Relaxed structures: Fm-3m Pt(111) on Aea2 Si2CN4(100)

5 cells of Pt(111) on 1 of Si2CN4(100), with [1-21] along [001]; the film is strained by +0.3% and +0.2% in the plane and −0.2% along its normal. The learned potential PET-MAD placed the film on the substrate, for up to three pairs of terminations. DFT then relaxed up to 6 Å on each side of the interface, with the rest of the substrate held and the rest of the film rigid, and the same atoms of each slab alone.

The strained slab of Fm-3m Pt(111) alone (Pt30), relaxed in r2SCAN+rVV10:
30
Lattice="4.8351 0 0 2.4176 6.9684 0 0 0 25.6" pbc="T T F"
Pt 1.875 1.334 7.2
Pt 4.293 2.728 7.2
Pt 1.875 4.122 7.199
Pt 4.293 5.515 7.199
Pt 6.711 6.909 7.2
Pt 3.483 1.327 9.467
Pt 1.065 2.721 9.467
Pt 3.482 4.115 9.467
Pt 5.9 5.508 9.467
Pt 3.482 6.902 9.467
Pt 5.111 1.317 11.696
Pt 2.693 2.711 11.696
Pt 5.11 4.105 11.696
Pt 2.692 5.498 11.696
Pt 5.111 6.892 11.696
Pt 1.903 1.318 13.921
Pt 4.32 2.712 13.921
Pt 1.903 4.106 13.921
Pt 4.32 5.499 13.921
Pt 6.738 6.893 13.921
Pt 3.514 1.318 16.165
Pt 1.097 2.712 16.165
Pt 3.514 4.105 16.165
Pt 5.932 5.499 16.165
Pt 3.514 6.893 16.165
Pt 5.125 1.321 18.448
Pt 2.707 2.714 18.448
Pt 5.125 4.108 18.448
Pt 2.707 5.502 18.448
Pt 5.125 6.895 18.448
